Relaxed structures from a DFT study of a Mo vacancy near the interface of h-BN on monolayer MoS2

They can include metastable forms and reference structures, such as a clean host or a free molecule. Learned potentials proposed many of the starting structures, and made any amorphous part.

A periodic cell (B126Mo25N126S52), relaxed in r2SCAN+rVV10:
329
Lattice="11.4384 0 0 0 19.8119 0 0 0 16.3476" pbc="T T T"
S 1.633 0.051 1.522
S 10.001 0.834 1.538
S 6.916 1.576 1.523
S 3.839 2.334 1.53
S 0.764 3.098 1.507
S 9.123 3.86 1.508
S 6.052 4.623 1.528
S 2.981 5.388 1.52
S 8.251 6.93 1.519
S 5.2 7.683 1.52
S 2.193 8.449 1.52
S 10.336 9.28 1.517
S 7.317 10.005 1.519
S 4.281 10.757 1.522
S 1.173 11.458 1.528
S 9.521 12.295 1.524
S 6.456 13.042 1.516
S 3.37 13.779 1.52
S 0.305 14.537 1.522
S 8.661 15.32 1.522
S 5.579 16.07 1.523
S 2.502 16.825 1.523
S 10.869 17.59 1.525
S 7.792 18.356 1.525
S 4.71 19.109 1.525
S 11.431 6.571 2.092
Mo 8.233 0.317 3.083
Mo 5.158 1.068 3.082
Mo 2.072 1.82 3.084
Mo 10.451 2.628 3.086
Mo 7.366 3.344 3.083
Mo 4.295 4.119 3.081
Mo 1.29 4.79 3.087
Mo 9.457 5.602 3.086
Mo 6.504 6.414 3.079
Mo 3.447 7.187 3.081
Mo 8.649 8.751 3.081
Mo 5.586 9.48 3.077
Mo 2.541 10.191 3.07
Mo 10.811 10.988 3.071
Mo 7.764 11.779 3.078
Mo 4.705 12.533 3.078
Mo 1.616 13.255 3.076
Mo 9.979 14.058 3.079
Mo 6.901 14.809 3.08
Mo 3.818 15.556 3.08
Mo 0.746 16.316 3.08
Mo 9.108 17.09 3.082
Mo 6.029 17.843 3.082
Mo 2.949 18.599 3.082
Mo 11.318 19.363 3.083
S 11.421 6.528 4.14
S 1.634 0.049 4.644
S 10 0.832 4.631
S 6.915 1.576 4.643
S 3.841 2.336 4.634
S 6.051 4.625 4.634
S 2.986 5.387 4.646
S 8.245 6.931 4.645
S 5.201 7.685 4.637
S 2.183 8.444 4.626
S 10.343 9.271 4.629
S 7.314 10.006 4.637
S 4.275 10.754 4.629
S 1.172 11.452 4.615
S 9.525 12.289 4.63
S 6.456 13.039 4.641
S 3.369 13.777 4.636
S 0.306 14.534 4.636
S 8.661 15.317 4.638
S 5.579 16.068 4.638
S 2.502 16.823 4.638
S 10.869 17.588 4.638
S 7.792 18.354 4.64
S 4.711 19.108 4.639
S 0.767 3.094 4.665
S 9.119 3.859 4.665
B 0.038 1.226 7.942
N 10.387 2.17 7.943
B 4.122 9.246 7.938
N 5.485 9.717 7.928
N 3.033 10.189 7.942
B 5.758 11.133 7.934
B 3.306 11.604 7.941
N 7.119 11.604 7.945
N 4.668 12.077 7.939
N 2.217 12.548 7.95
N 11.204 13.019 7.947
B 9.841 19.151 7.948
N 11.204 19.622 7.938
B 4.939 0.281 8.015
N 8.752 0.282 7.953
B 2.489 0.753 7.98
N 6.301 0.754 7.995
N 3.85 1.225 7.988
N 1.4 1.698 7.952
B 9.024 1.698 7.95
B 6.573 2.169 7.969
B 4.123 2.64 7.963
N 7.936 2.641 7.961
B 1.672 3.113 7.96
N 5.484 3.113 7.958
N 3.033 3.585 7.954
B 10.659 3.585 7.971
N 0.583 4.057 7.972
B 8.208 4.057 7.98
B 5.757 4.528 7.961
N 9.57 4.529 7.993
B 3.306 5.001 7.961
N 7.12 5 7.98
B 0.856 5.472 7.976
N 4.668 5.472 7.956
N 2.216 5.945 7.977
B 9.841 5.944 8
B 7.392 6.416 7.995
N 11.204 6.416 7.968
B 4.94 6.888 7.959
N 8.754 6.887 8.022
B 2.488 7.361 7.975
N 6.303 7.358 7.973
B 0.038 7.834 8.002
N 3.85 7.831 7.956
N 1.399 8.303 7.998
B 9.026 8.303 8.014
B 6.575 8.774 7.961
N 10.387 8.773 8.028
N 7.937 9.245 7.984
B 1.671 9.717 7.972
B 10.659 10.188 7.992
N 0.582 10.66 7.976
B 8.209 10.66 7.965
N 9.57 11.132 7.974
B 0.855 12.075 7.954
B 9.842 12.547 7.955
B 7.391 13.02 7.963
B 4.94 13.492 7.981
N 8.752 13.492 7.957
B 2.49 13.963 7.978
N 6.302 13.964 7.994
B 0.038 14.434 7.955
N 3.852 14.435 8.009
N 1.401 14.906 7.978
B 9.024 14.907 7.969
B 6.574 15.379 8.024
N 10.387 15.378 7.955
B 4.124 15.85 8.045
N 7.935 15.851 8.005
B 1.673 16.321 7.999
N 3.034 16.792 8.044
B 10.659 16.793 7.961
N 0.583 17.264 7.974
B 8.207 17.265 8
N 9.569 17.736 7.963
B 3.306 18.207 8.038
N 7.118 18.208 8.027
B 0.856 18.679 7.97
N 2.217 19.15 8
B 7.39 19.622 7.993
N 5.485 16.322 8.063
B 5.756 17.736 8.055
N 4.667 18.679 8.055
N 4.939 0.284 11.257
B 8.752 0.283 11.257
N 2.488 0.755 11.257
B 6.301 0.755 11.257
N 0.037 1.227 11.257
B 3.85 1.227 11.257
B 1.399 1.699 11.257
N 9.024 1.699 11.257
N 6.573 2.171 11.257
B 10.386 2.17 11.257
N 4.122 2.642 11.257
B 7.935 2.642 11.257
N 1.671 3.114 11.257
B 5.484 3.114 11.256
B 3.033 3.586 11.256
N 10.659 3.585 11.257
B 0.582 4.057 11.256
N 8.207 4.057 11.256
N 5.756 4.529 11.255
B 9.569 4.529 11.256
N 3.305 5.001 11.255
B 7.118 5.001 11.255
N 0.854 5.472 11.255
B 4.667 5.473 11.254
B 2.216 5.945 11.254
N 9.841 5.944 11.254
N 7.39 6.416 11.254
B 11.203 6.416 11.254
N 4.939 6.888 11.253
B 8.752 6.888 11.253
N 2.488 7.359 11.252
B 6.301 7.359 11.253
N 0.037 7.831 11.252
B 3.85 7.831 11.252
B 1.399 8.303 11.252
N 9.024 8.303 11.252
N 6.573 8.774 11.251
B 10.386 8.775 11.251
N 4.122 9.246 11.251
B 7.935 9.246 11.251
N 1.671 9.718 11.251
B 5.484 9.718 11.251
B 3.033 10.19 11.251
N 10.658 10.19 11.25
B 0.582 10.661 11.25
N 8.207 10.661 11.251
N 5.756 11.133 11.251
B 9.569 11.133 11.251
N 3.305 11.605 11.251
B 7.118 11.604 11.251
N 0.854 12.076 11.251
B 4.667 12.076 11.251
B 2.216 12.548 11.251
N 9.841 12.548 11.251
N 7.39 13.02 11.251
B 11.203 13.02 11.251
N 4.939 13.491 11.252
B 8.752 13.491 11.252
N 2.488 13.963 11.252
B 6.301 13.963 11.252
N 0.037 14.435 11.252
B 3.85 14.435 11.252
B 1.399 14.906 11.253
N 9.024 14.906 11.253
N 6.573 15.378 11.253
B 10.386 15.378 11.253
N 4.122 15.85 11.254
B 7.935 15.85 11.254
N 1.671 16.322 11.254
B 5.484 16.322 11.254
B 3.033 16.793 11.255
N 10.658 16.793 11.255
B 0.581 17.265 11.255
N 8.207 17.265 11.255
N 5.756 17.737 11.255
B 9.569 17.737 11.255
N 3.305 18.209 11.256
B 7.118 18.209 11.256
N 0.854 18.68 11.256
B 4.667 18.68 11.256
B 2.216 19.152 11.256
N 9.841 19.152 11.257
N 7.391 19.624 11.257
B 11.203 19.624 11.257
N 5.485 16.323 14.444
B 4.939 0.283 14.498
B 2.489 0.754 14.535
N 6.301 0.755 14.519
N 3.85 1.226 14.526
B 6.573 2.17 14.545
B 10.659 3.587 14.544
N 0.583 4.059 14.542
B 8.208 4.058 14.534
N 9.57 4.53 14.521
B 3.306 5.003 14.549
N 7.12 5.002 14.531
B 0.856 5.474 14.535
N 2.216 5.946 14.531
B 9.841 5.946 14.51
B 7.392 6.417 14.513
N 11.204 6.417 14.539
B 4.94 6.889 14.547
N 8.754 6.888 14.485
B 2.488 7.362 14.529
N 6.303 7.36 14.532
B 0.038 7.835 14.501
N 3.85 7.832 14.547
N 1.399 8.304 14.503
B 9.026 8.304 14.489
B 6.575 8.775 14.542
N 10.387 8.775 14.473
N 7.937 9.246 14.518
B 1.671 9.719 14.528
B 10.659 10.19 14.508
N 0.582 10.662 14.522
B 8.209 10.662 14.536
N 9.57 11.133 14.526
B 0.855 12.076 14.546
B 9.842 12.548 14.546
B 7.391 13.021 14.539
B 4.94 13.493 14.521
N 8.752 13.493 14.545
B 2.49 13.964 14.525
N 6.302 13.966 14.51
B 0.038 14.436 14.55
N 3.851 14.437 14.495
N 1.401 14.908 14.527
B 9.024 14.908 14.536
B 6.574 15.38 14.482
B 4.124 15.851 14.462
N 7.935 15.852 14.502
B 1.673 16.322 14.509
N 3.034 16.794 14.465
B 10.659 16.794 14.549
N 0.583 17.265 14.537
B 8.207 17.266 14.511
B 5.756 17.737 14.456
N 9.569 17.738 14.548
B 3.306 18.208 14.473
N 7.118 18.209 14.485
B 0.856 18.68 14.543
N 4.667 18.68 14.457
N 2.217 19.151 14.514
B 7.39 19.624 14.521
N 8.751 0.284 14.562
B 0.038 1.227 14.573
N 1.4 1.699 14.563
B 9.024 1.699 14.565
N 10.387 2.172 14.572
B 4.123 2.642 14.551
N 7.936 2.643 14.553
B 1.672 3.115 14.555
N 5.484 3.114 14.555
N 3.033 3.587 14.559
B 5.757 4.53 14.551
N 4.668 5.473 14.553
B 4.122 9.247 14.564
N 5.485 9.719 14.573
N 3.033 10.191 14.558
B 5.758 11.134 14.567
B 3.306 11.606 14.559
N 7.119 11.606 14.557
N 4.668 12.079 14.562
N 2.217 12.549 14.55
N 11.204 13.021 14.554
N 10.387 15.38 14.551
B 9.841 19.152 14.565
N 11.204 19.624 14.577

A periodic cell (B126Mo25N126S52), relaxed in r2SCAN+rVV10:
329
Lattice="11.4384 0 0 0 19.8119 0 0 0 16.3476" pbc="T T T"
S 9.724 0.648 1.515
S 6.638 1.422 1.513
S 3.563 2.206 1.522
S 0.49 2.904 1.523
S 8.846 3.694 1.52
S 5.767 4.49 1.51
S 2.674 5.281 1.537
S 11.077 5.918 1.51
S 8.029 6.772 1.524
S 4.921 7.54 1.533
S 1.874 8.345 1.532
S 10.097 9.088 1.509
S 7.066 9.852 1.525
S 4.046 10.608 1.537
S 0.916 11.305 1.542
S 9.276 12.12 1.531
S 6.2 12.882 1.529
S 3.12 13.619 1.534
S 0.053 14.378 1.524
S 8.398 15.157 1.522
S 5.314 15.91 1.528
S 2.243 16.666 1.527
S 10.607 17.425 1.524
S 7.519 18.191 1.52
S 4.437 18.958 1.523
S 1.366 19.709 1.524
Mo 0.889 4.712 3.046
Mo 8.434 8.598 3.041
Mo 7.962 0.155 3.074
Mo 4.88 0.927 3.076
Mo 1.814 1.668 3.084
Mo 10.16 2.416 3.073
Mo 7.072 3.199 3.063
Mo 4.003 3.989 3.074
Mo 9.334 5.455 3.098
Mo 6.253 6.259 3.068
Mo 3.159 7.067 3.12
Mo 5.346 9.32 3.091
Mo 2.289 10.038 3.058
Mo 10.564 10.827 3.112
Mo 7.517 11.62 3.086
Mo 4.455 12.375 3.098
Mo 1.363 13.1 3.087
Mo 9.723 13.899 3.077
Mo 6.642 14.651 3.086
Mo 3.558 15.4 3.088
Mo 0.486 16.157 3.082
Mo 8.842 16.928 3.079
Mo 5.759 17.69 3.081
Mo 2.682 18.445 3.083
Mo 11.044 19.202 3.079
S 9.721 0.653 4.636
S 6.641 1.43 4.628
S 3.57 2.208 4.634
S 0.481 2.934 4.626
S 8.825 3.675 4.622
S 5.774 4.489 4.623
S 2.66 5.256 4.623
S 11 5.933 4.637
S 8.026 6.785 4.612
S 4.959 7.523 4.636
S 10.162 9.128 4.631
S 7.104 9.833 4.636
S 4.025 10.585 4.643
S 0.932 11.3 4.631
S 9.269 12.146 4.638
S 3.114 13.625 4.649
S 0.047 14.379 4.639
S 8.404 15.16 4.639
S 5.317 15.916 4.641
S 2.239 16.67 4.642
S 10.604 17.427 4.636
S 7.521 18.197 4.635
S 4.44 18.964 4.636
S 1.363 19.71 4.64
S 1.907 8.266 4.651
S 6.208 12.883 4.652
B 0.113 1.278 7.928
N 1.476 1.749 7.927
N 10.462 2.222 7.925
B 1.747 3.166 7.941
N 3.109 3.637 7.947
B 10.735 3.638 7.944
B 5.833 4.58 7.944
N 7.195 5.052 7.944
N 4.743 5.524 7.947
N 6.378 7.41 7.95
N 5.56 9.769 7.935
B 5.833 11.184 7.932
N 7.195 11.656 7.933
N 4.743 12.128 7.936
N 11.279 19.674 7.939
B 5.016 0.334 8.024
N 8.827 0.334 7.986
B 2.565 0.806 7.963
N 6.377 0.806 8.022
N 3.927 1.277 7.985
B 9.1 1.749 7.954
B 6.649 2.22 7.977
B 4.198 2.693 7.961
N 8.011 2.693 7.955
N 5.56 3.164 7.956
N 0.659 4.11 7.956
B 8.285 4.109 7.95
N 9.646 4.581 7.961
B 3.381 5.053 7.962
B 0.93 5.525 7.998
N 2.292 5.997 7.999
B 9.92 5.996 7.998
B 7.469 6.468 7.961
N 11.28 6.467 8.036
B 5.015 6.94 7.956
N 8.83 6.939 7.998
B 2.563 7.412 8.012
N 3.926 7.883 7.979
B 9.103 8.354 8.01
B 6.651 8.825 7.952
B 4.197 9.297 7.966
N 8.012 9.296 7.975
B 1.746 9.768 8.026
N 3.108 10.24 7.987
B 10.735 10.239 8.024
N 0.657 10.711 8.026
B 8.285 10.711 7.964
N 9.646 11.183 7.987
B 3.381 11.655 7.963
B 0.93 12.125 7.986
N 2.292 12.599 7.967
B 9.918 12.598 7.968
B 7.467 13.071 7.952
N 11.279 13.07 7.967
B 5.016 13.543 7.961
N 8.829 13.543 7.958
B 2.565 14.014 7.965
N 6.378 14.016 7.971
B 0.113 14.486 7.957
N 3.927 14.487 7.978
N 1.476 14.958 7.959
B 9.1 14.959 7.975
B 6.65 15.431 8.013
N 10.462 15.43 7.96
B 4.2 15.902 8.014
N 8.011 15.902 8.012
B 1.749 16.373 7.973
N 5.561 16.373 8.046
N 3.11 16.845 8.009
B 10.734 16.845 7.967
N 0.658 17.316 7.96
B 8.283 17.317 8.024
N 9.644 17.788 7.99
B 3.383 18.259 8.017
B 0.931 18.731 7.957
N 2.293 19.202 7.978
B 9.917 19.203 7.972
B 7.466 19.675 8.026
B 0.114 7.882 8.053
N 1.475 8.354 8.056
N 10.463 8.825 8.053
B 5.833 17.788 8.059
N 7.194 18.26 8.057
N 4.744 18.731 8.053
N 9.101 1.75 11.249
N 6.65 2.222 11.249
B 10.463 2.222 11.249
N 4.199 2.694 11.249
B 8.011 2.694 11.248
N 1.748 3.165 11.25
B 5.56 3.166 11.249
B 3.109 3.637 11.249
N 10.735 3.637 11.249
B 0.658 4.109 11.249
N 8.284 4.109 11.248
N 5.833 4.58 11.249
B 9.646 4.581 11.248
N 3.382 5.052 11.25
B 7.194 5.052 11.249
N 0.93 5.524 11.25
B 4.743 5.524 11.25
N 9.918 5.995 11.249
N 7.466 6.467 11.25
N 5.016 0.335 11.251
B 8.828 0.335 11.251
N 2.564 0.807 11.251
B 6.377 0.807 11.25
N 0.113 1.279 11.25
B 3.926 1.279 11.25
B 1.475 1.75 11.25
B 2.292 5.996 11.251
B 11.28 6.468 11.25
N 5.016 6.939 11.251
B 8.828 6.939 11.251
N 2.565 7.411 11.252
B 6.377 7.411 11.252
N 0.113 7.882 11.252
B 3.926 7.882 11.253
B 1.475 8.354 11.254
N 9.1 8.354 11.253
N 6.649 8.826 11.254
B 10.463 8.826 11.253
N 4.199 9.298 11.256
B 8.011 9.297 11.254
N 1.748 9.77 11.256
B 5.56 9.769 11.256
B 3.109 10.241 11.257
N 10.735 10.241 11.255
B 0.658 10.713 11.257
N 8.284 10.713 11.256
N 5.833 11.184 11.258
B 9.646 11.184 11.256
N 3.382 11.656 11.259
B 7.195 11.656 11.258
N 0.931 12.128 11.258
B 4.743 12.128 11.259
B 2.292 12.6 11.259
N 9.918 12.6 11.257
N 7.467 13.071 11.258
B 11.28 13.071 11.258
N 5.016 13.543 11.259
B 8.829 13.543 11.258
N 2.564 14.015 11.259
B 6.378 14.015 11.258
N 0.114 14.487 11.258
B 3.926 14.487 11.259
B 1.475 14.958 11.258
N 9.101 14.958 11.257
N 6.65 15.43 11.257
B 10.463 15.43 11.257
N 4.199 15.902 11.257
B 8.012 15.902 11.256
N 1.747 16.373 11.256
B 5.56 16.373 11.256
B 3.109 16.845 11.256
N 10.735 16.845 11.255
B 0.658 17.317 11.255
N 8.284 17.317 11.255
N 5.833 17.788 11.254
B 9.646 17.788 11.254
N 3.381 18.26 11.254
B 7.194 18.26 11.253
N 0.93 18.732 11.253
B 4.743 18.732 11.253
B 2.292 19.204 11.253
N 9.918 19.204 11.252
N 7.467 19.676 11.251
B 11.28 19.675 11.252
B 5.832 17.789 14.449
N 7.193 18.261 14.449
B 5.015 0.334 14.477
N 8.826 0.335 14.514
B 2.565 0.806 14.539
N 6.376 0.806 14.476
N 3.926 1.278 14.516
B 9.099 1.75 14.543
B 6.649 2.221 14.518
B 4.198 2.693 14.538
N 8.01 2.693 14.54
N 5.559 3.165 14.539
N 0.658 4.11 14.544
B 8.284 4.109 14.543
N 9.645 4.581 14.53
B 3.38 5.054 14.537
B 0.929 5.526 14.502
N 2.291 5.997 14.501
B 9.919 5.997 14.497
B 7.468 6.468 14.537
N 11.28 6.468 14.462
B 5.014 6.94 14.546
N 8.829 6.939 14.5
B 2.563 7.412 14.493
B 0.113 7.883 14.451
N 3.925 7.883 14.525
N 1.474 8.354 14.454
B 9.102 8.354 14.495
N 10.462 8.825 14.452
B 4.197 9.297 14.547
N 8.012 9.297 14.537
B 1.746 9.768 14.489
N 3.107 10.241 14.533
B 10.734 10.239 14.486
N 0.657 10.712 14.489
B 8.285 10.712 14.549
N 9.645 11.184 14.523
B 0.929 12.126 14.531
B 9.917 12.598 14.545
N 11.279 13.07 14.548
N 6.377 14.016 14.549
N 3.926 14.487 14.542
B 9.1 14.959 14.539
B 6.649 15.431 14.503
B 4.199 15.902 14.503
N 8.011 15.903 14.501
B 1.748 16.373 14.54
N 5.56 16.374 14.469
N 3.11 16.845 14.504
B 10.734 16.846 14.543
B 8.282 17.318 14.485
N 9.644 17.789 14.518
B 3.382 18.26 14.492
B 0.93 18.732 14.55
N 4.743 18.731 14.453
N 2.293 19.203 14.528
B 9.916 19.204 14.532
B 7.465 19.675 14.474
B 0.113 1.279 14.573
N 1.475 1.75 14.573
N 10.461 2.222 14.572
B 1.747 3.167 14.559
N 3.109 3.638 14.553
B 10.734 3.639 14.552
B 5.832 4.581 14.552
N 7.194 5.052 14.55
N 4.742 5.524 14.55
N 6.377 7.411 14.555
B 6.65 8.826 14.558
N 5.559 9.769 14.578
B 5.832 11.184 14.585
B 3.38 11.655 14.558
N 7.195 11.656 14.583
N 4.742 12.128 14.584
N 2.291 12.599 14.553
B 7.466 13.072 14.565
B 5.015 13.544 14.559
N 8.828 13.543 14.558
B 2.564 14.014 14.554
B 0.113 14.486 14.558
N 1.475 14.958 14.557
N 10.461 15.43 14.553
N 0.658 17.317 14.55
N 11.278 19.675 14.565

A periodic cell (B126Mo25N126S52), relaxed in r2SCAN+rVV10:
329
Lattice="11.4384 0 0 0 19.8119 0 0 0 16.3476" pbc="T T T"
S 9.93 8.588 1.349
S 9.576 0.225 1.517
S 6.487 1.016 1.52
S 3.415 1.794 1.52
S 0.344 2.478 1.521
S 8.692 3.254 1.523
S 5.619 4.079 1.526
S 2.53 4.877 1.539
S 10.91 5.451 1.514
S 7.871 6.334 1.543
S 4.78 7.14 1.524
S 7.039 9.434 1.544
S 4.03 10.198 1.467
S 9.108 11.81 1.509
S 6.087 12.506 1.521
S 2.999 13.194 1.522
S 11.359 13.92 1.539
S 8.243 14.798 1.515
S 5.163 15.516 1.518
S 2.092 16.244 1.522
S 10.465 17.005 1.518
S 7.364 17.795 1.52
S 4.286 18.55 1.52
S 1.22 19.282 1.52
S 1.608 7.942 1.616
S 0.778 10.806 1.614
Mo 4.729 0.516 3.078
Mo 1.671 1.24 3.078
Mo 10.017 1.987 3.078
Mo 6.927 2.784 3.078
Mo 3.848 3.574 3.079
Mo 0.732 4.269 3.076
Mo 9.18 5.013 3.08
Mo 6.085 5.853 3.081
Mo 3.021 6.64 3.082
Mo 8.363 8.134 3.081
Mo 5.274 8.919 3.082
Mo 11.329 8.995 3.091
Mo 2.385 9.719 3.083
Mo 7.426 11.258 3.081
Mo 4.361 11.958 3.08
Mo 1.263 12.671 3.08
Mo 9.519 13.486 3.076
Mo 6.5 14.28 3.079
Mo 3.416 14.982 3.079
Mo 0.335 15.728 3.078
Mo 8.696 16.545 3.078
Mo 5.604 17.286 3.078
Mo 2.536 18.021 3.078
Mo 10.9 18.776 3.078
Mo 7.81 19.559 3.078
S 9.576 0.225 4.639
S 6.488 1.015 4.637
S 3.415 1.793 4.637
S 0.344 2.48 4.635
S 8.691 3.252 4.634
S 5.618 4.076 4.632
S 2.528 4.875 4.618
S 10.909 5.454 4.638
S 7.872 6.332 4.619
S 4.781 7.139 4.639
S 1.613 7.942 4.555
S 7.04 9.436 4.62
S 0.782 10.81 4.555
S 9.108 11.808 4.646
S 6.087 12.508 4.638
S 3 13.195 4.637
S 11.357 13.921 4.617
S 8.245 14.796 4.641
S 5.163 15.517 4.64
S 2.091 16.244 4.635
S 10.465 17.006 4.639
S 7.364 17.795 4.637
S 4.286 18.55 4.636
S 1.22 19.282 4.637
S 4.032 10.2 4.696
S 9.928 8.588 4.827
B 0.162 1.402 7.95
N 1.524 1.873 7.948
B 1.796 3.289 7.94
B 10.783 3.761 7.94
N 0.707 4.232 7.927
B 3.429 5.176 7.949
N 4.792 5.647 7.949
N 4.791 12.251 7.947
B 7.516 13.194 7.943
B 5.064 13.666 7.936
N 6.426 14.138 7.924
N 3.974 14.61 7.943
N 0.707 17.44 7.948
B 5.064 0.458 8.047
N 8.876 0.459 8.019
B 2.614 0.93 7.983
N 3.975 1.401 8.021
B 9.148 1.874 7.995
B 6.698 2.345 8.033
N 10.51 2.345 7.951
B 4.247 2.816 7.997
N 8.059 2.816 8.008
N 5.608 3.288 8.01
N 3.158 3.76 7.953
B 8.332 4.232 7.976
B 5.881 4.703 7.973
N 9.693 4.704 7.957
N 7.242 5.175 7.965
B 0.978 5.649 7.951
N 2.341 6.12 7.954
B 9.967 6.12 7.973
B 7.516 6.591 7.965
N 11.328 6.592 7.985
B 5.064 7.063 7.953
N 8.878 7.063 7.988
B 2.612 7.536 7.984
N 6.426 7.534 7.952
B 0.163 8.006 8.03
N 3.974 8.007 7.97
N 1.524 8.478 8.033
B 9.151 8.478 8.02
B 6.7 8.95 7.969
B 4.246 9.422 7.981
N 8.061 9.421 8
B 1.795 9.893 8.04
N 5.609 9.893 7.962
N 3.157 10.365 8.012
B 8.334 10.836 7.995
B 5.882 11.307 7.953
N 9.695 11.307 8.034
B 3.429 11.779 7.988
N 7.244 11.778 7.955
B 0.978 12.249 8.029
N 2.34 12.722 8
B 9.966 12.721 8.002
N 11.328 13.193 8.013
N 8.878 13.665 7.962
B 2.612 14.137 7.968
B 0.161 14.608 7.976
N 1.523 15.081 7.962
B 9.149 15.081 7.957
B 6.698 15.554 7.951
N 10.511 15.553 7.957
B 4.248 16.025 7.96
N 8.06 16.026 7.96
B 1.796 16.496 7.954
N 5.609 16.498 7.974
N 3.158 16.969 7.966
B 10.783 16.968 7.956
B 8.332 17.441 7.99
B 5.882 17.913 8.018
N 9.694 17.913 7.976
B 3.431 18.384 7.994
N 7.243 18.384 8.032
B 0.979 18.855 7.958
N 4.793 18.855 8.035
N 2.342 19.327 7.979
B 9.965 19.328 7.984
B 7.515 19.799 8.045
N 11.328 19.799 7.958
N 6.426 0.93 8.065
N 10.512 8.949 8.064
B 10.784 10.364 8.06
N 0.707 10.836 8.065
N 5.064 0.458 11.252
B 8.877 0.458 11.252
N 2.613 0.929 11.252
B 6.426 0.93 11.252
N 0.162 1.401 11.252
B 3.975 1.401 11.253
B 1.524 1.873 11.252
N 9.15 1.873 11.252
N 6.699 2.345 11.253
B 10.511 2.345 11.253
N 4.247 2.817 11.253
B 8.06 2.817 11.253
N 1.796 3.288 11.253
B 5.609 3.288 11.253
B 3.158 3.76 11.253
N 10.784 3.76 11.253
B 0.707 4.232 11.253
N 8.333 4.232 11.253
N 5.881 4.703 11.254
B 9.694 4.704 11.254
N 3.43 5.175 11.254
B 7.243 5.175 11.254
N 0.979 5.646 11.254
B 4.792 5.647 11.254
B 2.341 6.118 11.254
N 9.967 6.118 11.254
N 7.515 6.59 11.255
B 11.328 6.59 11.255
N 5.064 7.062 11.255
B 8.877 7.062 11.255
N 2.613 7.533 11.255
B 6.426 7.534 11.255
N 0.162 8.005 11.255
B 3.975 8.005 11.255
B 1.524 8.477 11.255
N 9.149 8.477 11.255
N 6.698 8.948 11.255
B 10.511 8.949 11.255
N 4.247 9.42 11.255
B 8.06 9.42 11.255
N 1.796 9.892 11.255
B 5.609 9.892 11.255
B 3.158 10.364 11.255
N 10.783 10.364 11.255
B 0.707 10.835 11.255
N 8.332 10.835 11.255
N 5.881 11.307 11.254
B 9.694 11.307 11.255
N 3.43 11.779 11.254
B 7.243 11.779 11.254
N 0.979 12.251 11.254
B 4.792 12.25 11.254
B 2.341 12.722 11.254
N 9.967 12.723 11.254
N 7.515 13.194 11.254
B 11.328 13.194 11.254
N 5.064 13.666 11.253
B 8.877 13.665 11.253
N 2.613 14.138 11.253
B 6.426 14.137 11.253
N 0.162 14.61 11.253
B 3.975 14.609 11.253
B 1.524 15.081 11.253
N 9.15 15.081 11.253
N 6.698 15.553 11.253
B 10.511 15.553 11.253
N 4.247 16.024 11.253
B 8.06 16.024 11.253
N 1.796 16.496 11.252
B 5.609 16.496 11.253
B 3.158 16.968 11.252
N 10.784 16.968 11.252
B 0.707 17.439 11.252
N 8.333 17.439 11.252
N 5.881 17.911 11.252
B 9.694 17.911 11.252
N 3.43 18.383 11.252
B 7.243 18.383 11.252
N 0.979 18.855 11.252
B 4.792 18.855 11.252
B 2.341 19.326 11.252
N 9.967 19.326 11.252
N 7.516 19.798 11.252
B 11.328 19.798 11.252
N 6.425 0.931 14.44
N 10.512 8.95 14.449
N 0.707 10.837 14.446
B 5.064 0.459 14.458
N 8.876 0.46 14.486
B 2.614 0.93 14.521
N 3.975 1.402 14.484
B 9.148 1.874 14.51
B 6.697 2.345 14.473
B 4.247 2.817 14.509
N 8.058 2.817 14.497
N 5.608 3.288 14.496
B 8.332 4.232 14.53
B 5.881 4.704 14.535
N 9.693 4.704 14.549
N 7.242 5.176 14.543
B 9.967 6.12 14.536
B 7.516 6.591 14.545
N 11.328 6.592 14.524
N 8.877 7.063 14.523
B 2.611 7.536 14.526
B 0.162 8.007 14.481
N 3.974 8.007 14.54
N 1.524 8.479 14.479
B 9.151 8.479 14.492
B 6.7 8.95 14.541
B 4.246 9.422 14.529
N 8.061 9.421 14.511
B 1.795 9.893 14.471
N 5.609 9.893 14.548
N 3.157 10.365 14.498
B 10.784 10.365 14.451
B 8.334 10.836 14.514
N 9.695 11.307 14.475
B 3.429 11.779 14.52
B 0.978 12.25 14.479
N 2.34 12.723 14.507
B 9.966 12.722 14.505
N 11.328 13.194 14.493
N 8.878 13.666 14.544
B 2.612 14.138 14.538
B 0.161 14.608 14.53
N 1.523 15.081 14.544
B 9.149 15.081 14.548
N 10.511 15.553 14.548
B 4.247 16.026 14.545
N 8.06 16.027 14.545
N 5.609 16.498 14.531
N 3.158 16.969 14.539
B 10.783 16.969 14.549
B 8.332 17.442 14.514
B 5.882 17.913 14.487
N 9.693 17.913 14.528
B 3.431 18.384 14.51
N 7.243 18.385 14.472
B 0.979 18.856 14.546
N 4.792 18.856 14.469
N 2.341 19.327 14.525
B 9.965 19.328 14.52
B 7.515 19.8 14.46
N 11.327 19.799 14.546
B 0.161 1.403 14.555
N 1.524 1.873 14.557
N 10.51 2.346 14.554
B 1.796 3.289 14.566
N 3.158 3.76 14.553
B 10.783 3.762 14.566
N 0.707 4.233 14.579
B 3.429 5.176 14.558
B 0.978 5.649 14.557
N 4.791 5.648 14.559
N 2.34 6.121 14.555
B 5.064 7.064 14.556
N 6.426 7.535 14.558
B 5.882 11.308 14.555
N 7.244 11.779 14.553
N 4.791 12.252 14.561
B 7.516 13.194 14.564
B 5.064 13.667 14.571
N 6.426 14.139 14.582
N 3.974 14.61 14.563
B 6.698 15.555 14.554
B 1.796 16.497 14.55
N 0.707 17.441 14.556
